Relaxed crystal structures

Ni2SiP5 (C2/m), relaxed in r2SCAN:
{"group": "I2/m", "cell": {"a": 7.792, "b": 7.824, "c": 7.804, "beta": 90.04}, "sites": [["Ni", "4e", 0.25, 0.25, 0.25], ["Ni", "4f", 0.25, 0.25, 0.75], ["P", "8j", 0.0035, 0.3536, 0.1442], ["P", "8j", 0.3524, 0.1448, 0.0031], ["Si", "4i", 0.1448, 0, 0.3541], ["P", "4i", 0.8529, 0, 0.3484]]}

FeNiSiP5 (C2/m), relaxed in r2SCAN:
{"group": "I2/m", "cell": {"a": 7.711, "b": 7.846, "c": 7.793, "beta": 90.76}, "sites": [["Fe", "4e", 0.25, 0.25, 0.25], ["Ni", "4f", 0.25, 0.25, 0.75], ["P", "8j", 0.0009, 0.3515, 0.1448], ["P", "8j", 0.3491, 0.146, 0.0028], ["P", "4i", 0.1498, 0, 0.3419], ["Si", "4i", 0.8562, 0, 0.3609]]}

WNiP6 (C2/m), relaxed in r2SCAN:
{"group": "I2/m", "cell": {"a": 8.162, "b": 7.852, "c": 8.173, "beta": 92.75}, "sites": [["W", "4e", 0.25, 0.25, 0.25], ["Ni", "4f", 0.25, 0.25, 0.75], ["P", "8j", 0.9917, 0.3511, 0.1372], ["P", "8j", 0.3578, 0.1419, 0.992], ["P", "4i", 0.1302, 0, 0.3699], ["P", "4i", 0.8559, 0, 0.3493]]}

FeNi3Si2P10 (P-1), relaxed in r2SCAN:
{"group": "P-1", "cell": {"a": 6.728, "b": 6.736, "c": 6.746, "alpha": 110.04, "beta": 108.82, "gamma": 109.64}, "sites": [["Fe", "1h", 0.5, 0.5, 0.5], ["Ni", "1c", 0, 0.5, 0], ["Ni", "1b", 0, 0, 0.5], ["Ni", "1d", 0.5, 0, 0], ["P", "2i", 0.4928, 0.1489, 0.3501], ["P", "2i", 0.7922, 0.1411, 0.6437], ["P", "2i", 0.1491, 0.3491, 0.4928], ["P", "2i", 0.8529, 0.3476, 0.205], ["P", "2i", 0.3505, 0.4949, 0.1524], ["Si", "2i", 0.3541, 0.2095, 0.8559]]}

FeNiP6 (Pna21), relaxed in r2SCAN:
{"group": "Pna2_1", "cell": {"a": 5.558, "b": 5.54, "c": 14.536}, "sites": [["Fe", "4a", 0.9381, 0.0126, 0], ["Ni", "4a", 0.9434, 0.5114, 0.1892], ["P", "4a", 0.8147, 0.6321, 0.0395], ["P", "4a", 0.3295, 0.3746, 0.1404], ["P", "4a", 0.5648, 0.6009, 0.2238], ["P", "4a", 0.5657, 0.1118, 0.969], ["P", "4a", 0.053, 0.4406, 0.3328], ["P", "4a", 0.0432, 0.9354, 0.8619]]}
